Relaxed structures from a DFT study of F on C's site at the Si core of the basal 30° Shockley partial in SiC (P63mc)

They can include metastable forms and reference structures, such as a clean host or a free molecule. Learned potentials proposed many of the starting structures, and made any amorphous part.

The defect in the dipole's cell (C447FSi448, charge +1), relaxed in r2SCAN:
896
Lattice="19.1785 -20.1684 -0.681 18.2296 20.1684 0.7312 0 0 12.3107" pbc="T T T"
Si 11.868 0.263 0.045
C 24.378 -2.774 0.116
Si 20.811 -2.195 0.12
C 15.394 -0.331 0.082
C 17.269 -17.959 0.198
Si 20.836 -17.333 0.202
C 20.898 -5.351 0.24
Si 19.103 -4.729 0.226
C 19.051 -2.833 0.152
Si 15.49 -2.22 0.189
C 15.551 -15.437 0.287
C 20.887 -15.442 0.254
Si 19.114 -14.809 0.264
C 19.141 -12.914 0.294
C 24.502 -12.926 0.321
Si 15.584 -12.289 0.325
Si 20.926 -12.29 0.296
C 15.592 -10.405 0.325
C 20.933 -10.398 0.307
Si 17.368 -9.773 0.303
Si 22.713 -9.762 0.33
C 17.362 -7.88 0.284
C 22.707 -7.859 0.324
Si 15.581 -7.262 0.298
Si 20.917 -7.244 0.286
C 15.562 -5.377 0.269
Si 13.781 -4.757 0.31
Si 24.473 -4.674 0.278
C 13.742 -2.864 0.274
Si 10.25 -2.319 0.337
C 13.805 -12.906 0.362
C 10.257 -10.392 0.424
C 26.289 -10.401 0.397
Si 12.037 -9.775 0.374
C 12.033 -7.894 0.355
Si 10.253 -7.286 0.416
Si 26.295 -7.191 0.427
C 10.25 -5.415 0.421
C 26.302 -5.223 0.418
Si 28.071 -9.769 0.465
C 28.07 -7.847 0.5
Si 8.479 -4.785 0.496
C 8.487 -2.907 0.537
C 31.667 -5.351 0.62
Si 29.887 -4.713 0.573
Si 8.667 0.246 0.594
C 3.22 -2.846 0.672
C 29.882 -2.812 0.653
Si 4.999 -2.222 0.655
Si 31.754 -2.191 0.719
C 5.073 -0.328 0.753
C 31.875 -0.302 0.847
Si 3.326 0.312 0.783
Si 35.423 0.321 0.847
Si 30.14 0.339 0.906
C 3.425 2.202 0.879
Si 7.05 2.786 0.943
C 8.847 2.114 0.992
C 30.195 2.232 1.027
Si 33.74 2.845 0.965
C 7.09 4.685 1.002
Si 5.303 5.337 0.971
Si 7.112 7.859 1.049
F 26.958 -2.08 1.148
Si 28.477 2.973 1.133
Si 10.698 5.294 1.127
Si 32.017 5.373 1.068
C 10.69 7.21 1.131
C 28.489 4.825 1.156
Si 26.708 5.421 1.229
C 26.708 7.296 1.224
Si 12.473 7.849 1.212
Si 28.487 7.905 1.167
C 12.465 9.752 1.225
Si 24.927 10.399 1.225
C 24.929 12.28 1.222
C 25.002 2.25 1.297
C 12.497 4.682 1.26
C 23.183 4.752 1.31
Si 16.076 5.348 1.326
Si 21.403 5.373 1.334
C 16.052 7.244 1.286
C 21.384 7.264 1.305
Si 17.828 7.875 1.304
Si 23.153 7.897 1.279
C 17.819 9.764 1.295
C 23.15 9.776 1.264
Si 14.25 10.386 1.269
Si 19.597 10.398 1.293
C 14.253 12.29 1.293
C 19.604 12.291 1.303
Si 12.474 12.918 1.264
Si 17.83 12.913 1.315
Si 23.159 12.908 1.27
C 17.853 14.803 1.348
C 23.175 14.791 1.303
Si 21.412 15.43 1.342
Si 25.067 0.352 1.397
C 14.34 2.188 1.418
C 19.706 2.216 1.415
Si 12.523 2.784 1.353
Si 17.916 2.837 1.418
Si 23.222 2.866 1.354
C 17.865 4.725 1.353
Si 16.084 15.435 1.352
C 16.132 17.331 1.414
Si 17.925 17.963 1.427
C 23.342 -0.293 1.499
Si 19.803 0.322 1.52
C 18.002 19.858 1.503
C 18.058 -0.322 1.565
Si 14.45 0.297 1.596
C 19.931 -17.96 1.726
Si 18.168 -17.329 1.745
C 16.394 -2.847 1.728
C 21.742 -2.821 1.683
Si 18.149 -2.21 1.679
Si 23.507 -2.169 1.663
C 12.662 -0.353 1.692
C 18.215 -15.441 1.797
Si 16.447 -14.806 1.826
Si 21.792 -14.816 1.803
C 21.819 -12.916 1.833
Si 18.252 -12.291 1.837
C 18.26 -10.403 1.841
Si 20.038 -9.769 1.841
C 14.694 -7.882 1.846
C 20.031 -7.872 1.826
Si 18.246 -7.254 1.816
C 18.226 -5.366 1.777
C 23.587 -5.328 1.818
Si 16.44 -4.74 1.79
Si 21.782 -4.717 1.773
Si 12.827 -2.235 1.805
C 16.471 -12.915 1.855
Si 12.924 -12.276 1.911
Si 23.606 -12.295 1.857
C 12.928 -10.4 1.905
C 23.611 -10.395 1.876
Si 14.702 -9.773 1.866
Si 25.394 -9.763 1.925
C 25.391 -7.843 1.94
Si 12.913 -7.267 1.882
Si 23.597 -7.231 1.866
C 12.894 -5.381 1.865
Si 11.113 -4.759 1.943
Si 9.364 -9.775 1.972
C 9.362 -7.9 1.96
Si 7.59 -7.277 2.021
C 7.598 -5.401 2.046
Si 27.219 -4.719 2.046
C 11.067 -2.833 1.95
Si 28.975 -7.248 2.062
C 29.001 -5.335 2.102
Si 5.839 -4.751 2.108
Si 7.665 -2.26 2.119
Si 32.588 -4.73 2.181
C 5.876 -2.857 2.167
Si 2.35 -2.209 2.223
C 7.826 -0.368 2.197
C 32.634 -2.829 2.252
Si 29.225 -2.168 2.286
Si 34.441 -2.203 2.281
C 2.419 -0.315 2.3
Si 0.668 0.318 2.324
Si 6.025 0.286 2.281
Si 27.63 0.535 2.323
C 34.521 -0.308 2.375
Si 32.766 0.33 2.412
C 6.125 2.174 2.45
Si 4.344 2.819 2.435
C 29.275 -0.311 2.469
C 32.843 2.216 2.5
C 4.394 4.713 2.493
Si 9.78 2.725 2.622
Si 31.092 2.859 2.567
C 9.791 4.644 2.63
C 31.123 4.745 2.612
Si 8.001 5.307 2.565
C 8.008 7.221 2.593
C 27.622 2.351 2.693
Si 29.37 5.418 2.687
C 29.376 7.293 2.698
Si 9.793 7.845 2.661
C 9.788 9.753 2.691
Si 25.855 2.915 2.807
C 25.829 4.786 2.785
Si 13.395 5.326 2.801
Si 24.055 5.395 2.833
C 13.375 7.229 2.765
C 18.721 7.253 2.849
C 24.044 7.279 2.814
Si 15.155 7.862 2.814
Si 20.494 7.883 2.843
Si 25.817 7.904 2.77
C 15.145 9.756 2.813
C 20.486 9.769 2.829
C 25.815 9.776 2.755
Si 11.574 10.383 2.758
Si 16.927 10.391 2.833
Si 22.262 10.402 2.808
C 11.577 12.292 2.791
C 16.934 12.289 2.849
C 22.268 12.29 2.812
Si 15.157 12.91 2.842
Si 20.497 12.914 2.842
C 11.606 2.134 2.896
C 22.357 2.227 2.911
Si 15.237 2.822 2.946
Si 20.575 2.847 2.939
C 15.19 4.712 2.866
C 20.528 4.734 2.884
Si 18.745 5.36 2.885
C 15.181 14.805 2.876
C 20.518 14.8 2.875
Si 18.752 15.434 2.896
C 26.083 -0.317 2.955
Si 22.445 0.335 3.024
C 17.037 2.205 2.967
C 18.796 17.328 2.955
C 15.403 -0.336 3.126
C 20.702 -0.313 3.076
Si 17.147 0.31 3.079
C 19.055 -2.835 3.23
C 24.508 -2.816 3.223
Si 20.818 -2.199 3.2
C 17.269 -17.958 3.275
Si 20.837 -17.334 3.277
C 20.887 -15.443 3.331
Si 19.114 -14.81 3.341
C 15.563 -5.378 3.343
C 20.898 -5.355 3.318
Si 19.104 -4.73 3.304
C 13.743 -2.868 3.33
Si 15.49 -2.224 3.254
Si 26.325 -2.204 3.336
Si 11.79 0.253 3.293
C 15.552 -15.436 3.364
C 13.806 -12.906 3.439
C 19.141 -12.915 3.371
C 24.499 -12.925 3.398
Si 15.585 -12.289 3.401
Si 20.925 -12.292 3.373
C 15.592 -10.406 3.4
C 20.932 -10.399 3.384
Si 12.037 -9.775 3.45
Si 17.369 -9.774 3.38
Si 22.713 -9.767 3.408
C 12.033 -7.894 3.432
C 17.362 -7.881 3.36
C 22.707 -7.862 3.401
Si 15.582 -7.263 3.375
Si 20.917 -7.247 3.363
Si 13.782 -4.759 3.382
Si 24.48 -4.717 3.365
C 10.256 -10.391 3.502
C 26.287 -10.406 3.475
Si 28.074 -9.782 3.545
Si 10.253 -7.287 3.484
Si 26.285 -7.25 3.505
C 10.248 -5.417 3.491
C 26.275 -5.348 3.51
C 28.071 -7.869 3.579
Si 8.476 -4.792 3.585
C 8.474 -2.918 3.648
Si 10.228 -2.318 3.597
C 31.693 -5.365 3.703
Si 29.927 -4.728 3.677
C 3.22 -2.845 3.744
Si 5 -2.222 3.724
C 30.011 -2.833 3.791
Si 31.804 -2.188 3.823
C 5.082 -0.327 3.796
Si 3.33 0.311 3.84
Si 8.593 0.261 3.843
C 31.866 -0.296 3.948
Si 35.426 0.321 3.925
Si 30.11 0.355 4.027
C 3.427 2.201 3.954
Si 7.036 2.801 4.028
Si 33.741 2.846 4.043
Si 5.299 5.341 4.049
C 8.812 2.137 4.089
C 30.205 2.236 4.111
C 7.082 4.694 4.081
Si 32.018 5.373 4.145
Si 7.11 7.855 4.127
C 10.217 -0.508 4.16
Si 28.474 2.924 4.219
C 28.486 4.798 4.235
Si 10.699 5.294 4.201
C 10.691 7.209 4.208
Si 28.487 7.907 4.245
C 12.502 4.686 4.332
Si 26.712 5.415 4.306
C 26.71 7.293 4.301
Si 12.474 7.846 4.29
C 12.467 9.748 4.305
C 23.15 9.775 4.34
Si 14.253 10.382 4.348
Si 24.927 10.4 4.301
C 24.929 12.281 4.298
Si 12.484 12.908 4.345
Si 23.159 12.909 4.346
C 25.006 2.241 4.362
Si 12.536 2.794 4.424
Si 23.228 2.86 4.426
C 17.864 4.723 4.431
C 23.185 4.748 4.386
Si 16.075 5.346 4.404
Si 21.405 5.371 4.41
C 16.052 7.243 4.364
C 21.385 7.262 4.382
Si 17.828 7.873 4.382
Si 23.154 7.896 4.355
C 17.819 9.763 4.373
Si 19.598 10.397 4.371
C 14.26 12.284 4.372
C 19.605 12.29 4.381
Si 17.831 12.912 4.393
C 17.856 14.802 4.427
C 23.175 14.791 4.376
Si 16.087 15.434 4.431
Si 21.412 15.43 4.417
Si 25.128 0.343 4.463
C 14.356 2.189 4.49
C 19.702 2.213 4.492
Si 17.913 2.834 4.496
C 16.136 17.331 4.493
Si 17.928 17.962 4.505
C 18.04 -0.321 4.643
C 23.374 -0.302 4.556
Si 19.793 0.319 4.597
C 18.004 19.858 4.582
C 21.753 -2.825 4.749
Si 23.529 -2.182 4.737
C 12.846 -0.368 4.748
Si 14.534 0.296 4.657
C 19.933 -17.961 4.804
Si 18.169 -17.33 4.823
Si 21.783 -4.722 4.848
C 16.384 -2.844 4.805
Si 18.142 -2.21 4.754
C 18.215 -15.441 4.875
Si 16.446 -14.806 4.904
Si 21.789 -14.813 4.881
C 16.47 -12.914 4.933
C 21.816 -12.916 4.911
Si 18.251 -12.291 4.915
Si 23.604 -12.299 4.936
C 18.259 -10.403 4.919
Si 14.707 -9.778 4.944
Si 20.037 -9.77 4.919
C 14.706 -7.895 4.923
C 20.029 -7.873 4.904
Si 18.245 -7.255 4.893
Si 23.595 -7.241 4.948
C 12.928 -5.42 4.942
C 18.222 -5.366 4.854
C 23.582 -5.343 4.9
Si 16.435 -4.739 4.867
C 27.235 -2.763 4.949
Si 12.872 -2.263 4.878
Si 12.924 -12.275 4.988
C 12.929 -10.398 4.982
C 23.607 -10.401 4.955
Si 9.366 -9.771 5.05
Si 25.391 -9.775 5.009
C 9.365 -7.891 5.039
C 25.384 -7.866 5.025
Si 12.93 -7.287 4.959
Si 11.154 -4.839 5.017
Si 27.203 -4.689 5.038
C 11.167 -3.01 5.019
Si 7.588 -7.278 5.1
Si 28.973 -7.244 5.138
C 7.59 -5.406 5.126
C 28.986 -5.338 5.165
Si 5.829 -4.757 5.186
C 5.843 -2.87 5.247
Si 7.602 -2.252 5.201
Si 32.6 -4.732 5.264
C 32.665 -2.835 5.342
Si 2.357 -2.21 5.301
Si 29.051 -2.156 5.284
C 7.614 -0.359 5.298
Si 34.454 -2.202 5.366
C 2.438 -0.314 5.376
Si 0.677 0.317 5.401
Si 5.929 0.302 5.373
C 29.171 -0.27 5.53
C 34.532 -0.308 5.453
Si 32.781 0.333 5.487
C 6.101 2.188 5.53
Si 4.333 2.83 5.516
C 32.849 2.219 5.579
Si 31.099 2.864 5.643
C 4.387 4.72 5.572
Si 8.002 5.307 5.643
Si 9.799 2.738 5.69
C 9.796 4.651 5.707
C 31.126 4.749 5.689
C 8.008 7.22 5.671
Si 9.794 7.842 5.74
C 27.594 2.369 5.767
Si 29.372 5.42 5.755
C 13.374 7.226 5.845
C 29.377 7.295 5.771
Si 25.817 7.906 5.846
C 9.789 9.748 5.772
C 25.816 9.779 5.832
Si 11.573 10.382 5.836
C 10.244 -0.517 5.899
Si 25.838 2.925 5.875
C 15.189 4.711 5.947
C 25.822 4.793 5.861
Si 13.392 5.322 5.883
Si 24.051 5.4 5.909
C 18.721 7.253 5.926
C 24.042 7.283 5.891
Si 15.154 7.861 5.892
Si 20.494 7.883 5.92
C 15.145 9.755 5.892
C 20.487 9.769 5.907
Si 16.928 10.39 5.911
Si 22.263 10.402 5.885
C 11.575 12.291 5.867
C 16.936 12.287 5.927
C 22.269 12.291 5.889
Si 15.16 12.908 5.921
Si 20.498 12.914 5.92
C 25.956 -0.293 6.021
C 11.637 2.152 5.955
C 17.033 2.205 6.047
C 22.36 2.225 5.983
Si 15.233 2.821 6.026
Si 20.576 2.846 6.013
C 20.528 4.734 5.961
Si 18.745 5.359 5.961
C 15.189 14.801 5.957
C 20.52 14.801 5.953
Si 18.754 15.435 5.975
C 18.8 17.33 6.034
C 20.706 -0.314 6.143
Si 22.455 0.332 6.083
Si 27.594 0.553 6.133
C 15.393 -0.332 6.235
Si 11.868 0.263 6.2
Si 17.14 0.31 6.175
C 19.055 -2.835 6.301
C 24.44 -2.806 6.322
Si 15.489 -2.22 6.342
Si 20.819 -2.2 6.268
C 17.27 -17.958 6.354
Si 20.835 -17.334 6.357
C 15.552 -15.436 6.443
C 20.886 -15.443 6.41
Si 19.113 -14.81 6.42
C 19.14 -12.915 6.449
C 17.362 -7.881 6.439
Si 20.916 -7.247 6.441
C 15.562 -5.377 6.424
C 20.896 -5.355 6.394
Si 19.103 -4.731 6.379
Si 24.473 -4.704 6.438
C 13.741 -2.864 6.428
Si 26.211 -2.139 6.354
C 13.805 -12.905 6.518
C 24.501 -12.929 6.477
Si 15.585 -12.289 6.48
Si 20.924 -12.292 6.451
C 15.592 -10.405 6.48
C 20.931 -10.4 6.462
Si 12.037 -9.775 6.529
Si 17.369 -9.774 6.458
Si 22.712 -9.768 6.487
C 12.034 -7.894 6.51
C 22.704 -7.865 6.481
Si 15.582 -7.262 6.453
C 26.279 -5.314 6.548
Si 13.781 -4.757 6.464
Si 10.249 -2.319 6.492
C 10.257 -10.391 6.579
C 26.288 -10.41 6.555
Si 28.071 -9.778 6.622
Si 10.253 -7.286 6.571
Si 26.284 -7.227 6.571
C 10.25 -5.415 6.576
C 28.067 -7.864 6.654
Si 8.479 -4.786 6.652
Si 29.907 -4.708 6.733
C 8.486 -2.907 6.692
Si 8.667 0.246 6.749
C 31.681 -5.356 6.775
C 3.22 -2.846 6.828
C 29.958 -2.809 6.802
Si 4.999 -2.223 6.81
Si 31.77 -2.193 6.876
C 5.073 -0.328 6.908
Si 3.326 0.311 6.939
C 31.883 -0.299 7.006
Si 35.426 0.321 7.004
C 3.425 2.202 7.035
Si 30.147 0.345 7.079
C 8.847 2.114 7.148
Si 7.05 2.785 7.098
Si 33.742 2.846 7.123
Si 5.303 5.335 7.126
C 30.202 2.241 7.182
C 7.09 4.684 7.158
Si 32.018 5.375 7.224
Si 7.112 7.854 7.206
Si 28.48 2.975 7.288
C 28.49 4.828 7.309
Si 10.698 5.293 7.283
C 10.69 7.209 7.288
Si 28.488 7.906 7.321
C 24.995 2.256 7.443
C 12.497 4.682 7.416
Si 26.71 5.426 7.38
C 16.052 7.244 7.442
C 26.708 7.299 7.377
Si 12.473 7.848 7.369
Si 23.153 7.898 7.433
C 12.466 9.749 7.383
C 23.149 9.776 7.418
Si 14.251 10.384 7.425
Si 19.598 10.398 7.448
Si 24.927 10.4 7.379
C 14.257 12.287 7.449
C 24.929 12.28 7.377
Si 12.478 12.915 7.421
Si 23.159 12.908 7.426
Si 12.523 2.783 7.509
Si 23.218 2.869 7.503
C 17.864 4.725 7.508
C 23.18 4.754 7.463
Si 16.076 5.348 7.481
Si 21.401 5.374 7.488
C 21.383 7.265 7.46
Si 17.828 7.874 7.459
C 17.819 9.763 7.451
C 19.605 12.291 7.458
Si 17.831 12.912 7.471
C 17.857 14.802 7.505
C 23.175 14.791 7.459
Si 16.089 15.435 7.511
Si 21.412 15.43 7.498
C 23.334 -0.295 7.649
Si 25.062 0.361 7.55
C 14.34 2.188 7.574
C 19.703 2.215 7.566
Si 17.914 2.837 7.572
C 16.141 17.331 7.577
Si 17.93 17.963 7.586
C 18.054 -0.323 7.715
Si 19.797 0.321 7.668
C 18.005 19.858 7.66
C 21.724 -2.823 7.833
Si 18.144 -2.211 7.828
Si 23.487 -2.178 7.813
C 12.662 -0.353 7.847
Si 14.45 0.297 7.75
C 19.931 -17.96 7.883
Si 18.168 -17.329 7.901
C 18.225 -5.366 7.931
Si 16.439 -4.741 7.944
Si 21.777 -4.72 7.926
C 16.391 -2.848 7.88
C 27.212 -2.725 7.947
C 18.215 -15.441 7.954
Si 16.446 -14.806 7.982
Si 21.792 -14.816 7.958
C 16.47 -12.914 8.011
C 21.818 -12.917 7.989
Si 18.251 -12.291 7.992
Si 23.606 -12.296 8.013
C 18.26 -10.403 7.997
C 23.609 -10.398 8.033
Si 14.702 -9.772 8.022
Si 20.038 -9.77 7.997
C 14.695 -7.882 8.001
C 20.03 -7.873 7.982
Si 12.913 -7.267 8.037
Si 18.246 -7.255 7.971
Si 23.595 -7.235 8.024
C 12.894 -5.381 8.02
C 23.579 -5.336 7.976
Si 12.827 -2.235 7.96
Si 12.924 -12.275 8.067
C 12.928 -10.399 8.06
Si 9.365 -9.774 8.127
Si 25.392 -9.765 8.084
C 9.363 -7.899 8.116
C 25.386 -7.852 8.097
Si 11.113 -4.759 8.098
Si 27.192 -4.66 8.081
C 11.067 -2.833 8.105
Si 7.59 -7.277 8.176
Si 28.967 -7.23 8.21
C 7.598 -5.401 8.201
C 28.976 -5.32 8.234
Si 5.839 -4.751 8.263
Si 32.587 -4.726 8.338
C 5.876 -2.857 8.323
Si 7.665 -2.26 8.274
Si 29.054 -2.158 8.324
C 32.636 -2.828 8.412
Si 2.35 -2.209 8.38
Si 34.438 -2.202 8.441
C 7.826 -0.368 8.353
Si 6.025 0.286 8.437
C 2.42 -0.314 8.456
C 34.522 -0.307 8.533
Si 0.669 0.318 8.48
Si 27.627 0.559 8.488
C 29.264 -0.292 8.618
Si 32.767 0.33 8.569
C 6.125 2.174 8.605
Si 4.344 2.818 8.591
C 4.394 4.712 8.649
C 32.845 2.218 8.657
Si 31.093 2.863 8.722
Si 8.001 5.307 8.722
C 27.614 2.375 8.848
Si 9.78 2.725 8.778
C 9.791 4.644 8.786
C 31.124 4.749 8.768
Si 29.37 5.421 8.842
C 8.008 7.221 8.75
Si 9.793 7.845 8.818
C 9.788 9.753 8.849
Si 25.847 2.939 8.948
C 25.827 4.803 8.934
C 13.375 7.229 8.922
C 29.376 7.296 8.853
Si 25.817 7.906 8.924
C 25.816 9.778 8.91
Si 11.571 10.387 8.913
C 11.57 12.298 8.943
C 15.19 4.712 9.021
C 20.523 4.738 9.039
Si 13.395 5.326 8.957
Si 18.742 5.362 9.039
Si 24.05 5.404 8.986
C 18.72 7.255 9.004
C 24.042 7.285 8.969
Si 15.155 7.863 8.97
Si 20.492 7.886 8.997
C 15.145 9.757 8.969
C 20.486 9.771 8.985
Si 16.927 10.392 8.989
Si 22.262 10.403 8.963
C 16.933 12.289 9.005
C 22.268 12.29 8.967
Si 15.156 12.911 8.997
Si 20.497 12.914 8.998
C 15.181 14.805 9.033
C 20.518 14.8 9.032
C 26.032 -0.233 9.097
C 11.607 2.134 9.051
C 17.037 2.205 9.122
C 22.347 2.236 9.06
Si 15.238 2.822 9.101
Si 20.568 2.852 9.09
Si 18.752 15.434 9.054
C 18.797 17.328 9.114
C 20.684 -0.311 9.223
Si 17.146 0.31 9.233
Si 22.421 0.345 9.163
Si 20.793 -2.197 9.343
C 15.402 -0.336 9.281
C 17.269 -17.958 9.432
Si 20.837 -17.334 9.433
C 19.039 -2.836 9.381
C 24.432 -2.781 9.385
Si 15.49 -2.224 9.408
Si 26.215 -2.103 9.356
Si 11.791 0.253 9.449
C 15.551 -15.436 9.521
C 20.888 -15.443 9.488
Si 19.114 -14.81 9.497
C 19.141 -12.914 9.527
Si 20.925 -12.291 9.529
C 20.933 -10.398 9.54
Si 17.369 -9.773 9.536
C 17.362 -7.88 9.516
Si 15.582 -7.262 9.53
Si 20.916 -7.246 9.52
C 15.563 -5.377 9.499
C 20.895 -5.355 9.473
Si 13.782 -4.759 9.537
Si 19.1 -4.73 9.459
Si 24.473 -4.689 9.509
C 13.743 -2.868 9.485
C 13.805 -12.906 9.596
C 24.5 -12.923 9.554
Si 15.585 -12.289 9.557
C 15.592 -10.405 9.555
C 26.288 -10.4 9.633
Si 12.037 -9.775 9.605
Si 22.714 -9.764 9.565
C 12.034 -7.894 9.587
C 22.707 -7.861 9.56
Si 10.253 -7.287 9.639
Si 26.285 -7.21 9.643
C 10.248 -5.417 9.646
C 26.277 -5.296 9.613
C 10.257 -10.39 9.658
Si 28.071 -9.77 9.698
C 28.066 -7.853 9.729
Si 8.476 -4.791 9.74
Si 29.894 -4.7 9.806
C 8.474 -2.918 9.803
Si 10.229 -2.318 9.753
C 31.67 -5.352 9.851
C 3.221 -2.845 9.9
C 29.929 -2.802 9.882
Si 5.001 -2.222 9.88
Si 31.746 -2.186 9.952
C 5.082 -0.327 9.952
Si 3.33 0.311 9.996
Si 8.593 0.261 9.999
C 31.856 -0.294 10.099
Si 35.425 0.321 10.081
C 3.428 2.201 10.11
Si 30.1 0.355 10.162
C 8.812 2.137 10.244
Si 7.036 2.801 10.183
Si 33.74 2.846 10.199
C 7.082 4.695 10.237
Si 5.3 5.342 10.205
C 10.217 -0.508 10.315
C 30.201 2.24 10.263
Si 32.018 5.373 10.301
Si 7.111 7.86 10.284
Si 28.472 2.935 10.371
C 28.484 4.806 10.39
Si 10.699 5.295 10.357
C 10.691 7.211 10.364
Si 12.473 7.849 10.446
Si 28.487 7.908 10.4
C 24.981 2.306 10.501
C 12.502 4.687 10.487
C 23.174 4.766 10.54
Si 26.71 5.42 10.46
C 16.051 7.244 10.52
C 21.381 7.269 10.538
C 26.708 7.297 10.457
Si 17.827 7.875 10.538
Si 23.152 7.899 10.511
C 12.465 9.752 10.46
C 17.818 9.764 10.529
C 23.15 9.777 10.496
Si 14.25 10.387 10.503
Si 19.597 10.398 10.527
Si 24.927 10.401 10.457
C 14.253 12.29 10.526
C 19.604 12.291 10.536
C 24.93 12.281 10.454
Si 12.473 12.92 10.496
Si 17.829 12.913 10.548
Si 23.16 12.909 10.501
C 23.175 14.791 10.532
Si 25.06 0.442 10.563
C 14.357 2.19 10.646
C 19.702 2.216 10.648
Si 12.536 2.794 10.58
Si 23.208 2.888 10.575
C 17.863 4.724 10.587
Si 16.074 5.347 10.56
Si 21.397 5.38 10.565
C 17.853 14.803 10.583
Si 16.083 15.436 10.587
Si 21.412 15.43 10.573
C 23.334 -0.273 10.695
Si 17.912 2.835 10.652
C 16.131 17.331 10.652
Si 17.925 17.963 10.663
C 18.003 19.858 10.739
C 18.038 -0.321 10.8
Si 14.536 0.296 10.813
Si 19.789 0.322 10.752
C 21.704 -2.819 10.898
Si 18.139 -2.209 10.911
Si 23.443 -2.157 10.853
C 12.847 -0.368 10.904
C 19.933 -17.961 10.96
Si 18.168 -17.33 10.978
C 18.215 -15.441 11.031
Si 21.79 -14.811 11.037
Si 18.244 -7.254 11.049
C 18.222 -5.364 11.011
Si 16.434 -4.739 11.023
Si 21.778 -4.716 11.002
C 16.382 -2.844 10.962
C 27.168 -2.709 10.96
Si 12.873 -2.262 11.034
Si 16.446 -14.806 11.06
C 16.47 -12.914 11.089
C 21.818 -12.912 11.067
Si 12.924 -12.275 11.144
Si 18.251 -12.291 11.07
Si 23.607 -12.293 11.091
C 12.928 -10.398 11.138
C 18.259 -10.402 11.075
C 23.613 -10.391 11.111
Si 14.707 -9.778 11.099
Si 20.037 -9.769 11.075
C 14.706 -7.895 11.079
C 20.03 -7.871 11.06
Si 12.93 -7.287 11.115
Si 23.597 -7.226 11.102
C 12.928 -5.42 11.098
C 23.586 -5.327 11.054
Si 9.366 -9.77 11.206
Si 25.396 -9.753 11.164
C 9.365 -7.891 11.194
C 25.394 -7.826 11.181
Si 11.154 -4.838 11.172
Si 27.179 -4.633 11.151
C 11.168 -3.009 11.175
Si 7.588 -7.278 11.256
Si 28.963 -7.223 11.285
C 7.59 -5.406 11.281
C 28.963 -5.309 11.31
Si 5.83 -4.757 11.341
Si 32.581 -4.729 11.412
C 5.844 -2.871 11.402
Si 7.602 -2.252 11.356
Si 28.995 -2.134 11.39
C 32.622 -2.832 11.485
Si 2.357 -2.21 11.456
Si 34.433 -2.202 11.517
C 7.614 -0.358 11.453
C 2.438 -0.314 11.532
Si 5.929 0.302 11.528
C 34.525 -0.308 11.607
Si 0.677 0.317 11.557
Si 32.774 0.33 11.634
C 29.153 -0.261 11.674
C 6.101 2.188 11.685
C 32.845 2.217 11.734
Si 4.334 2.831 11.671
C 4.388 4.721 11.727
Si 9.799 2.738 11.845
Si 31.094 2.861 11.795
C 31.124 4.747 11.846
Si 8.002 5.309 11.798
C 8.008 7.222 11.827
C 27.588 2.381 11.919
C 9.796 4.652 11.862
Si 29.37 5.421 11.912
C 29.377 7.295 11.928
Si 9.793 7.847 11.895
C 9.787 9.757 11.926
Si 25.831 2.936 12.03
C 25.819 4.801 12.019
Si 13.392 5.323 12.038
C 13.374 7.227 12
C 24.041 7.286 12.047
Si 15.154 7.863 12.048
Si 25.817 7.906 12.002
C 15.144 9.757 12.046
C 25.816 9.779 11.988
Si 11.569 10.391 11.99
Si 22.263 10.403 12.041
C 11.566 12.303 12.021
C 22.269 12.291 12.045
Si 26.002 -1.98 12.145
C 10.244 -0.516 12.055
C 25.884 -0.175 12.079
C 11.637 2.153 12.11
C 22.36 2.236 12.142
C 15.189 4.711 12.102
C 20.526 4.737 12.117
Si 18.744 5.361 12.117
Si 24.047 5.405 12.065
C 18.721 7.255 12.082
Si 20.493 7.886 12.076
C 20.486 9.771 12.063
Si 16.926 10.392 12.066
C 16.932 12.29 12.082
Si 15.154 12.912 12.074
Si 20.497 12.914 12.075
C 15.176 14.806 12.11
C 20.519 14.801 12.109
Si 18.753 15.435 12.13
Si 22.446 0.345 12.239
C 17.034 2.205 12.204
Si 15.234 2.821 12.182
Si 20.575 2.85 12.171
C 18.799 17.33 12.189
C 20.703 -0.309 12.304
Si 17.142 0.311 12.333
Si 27.573 0.569 12.263
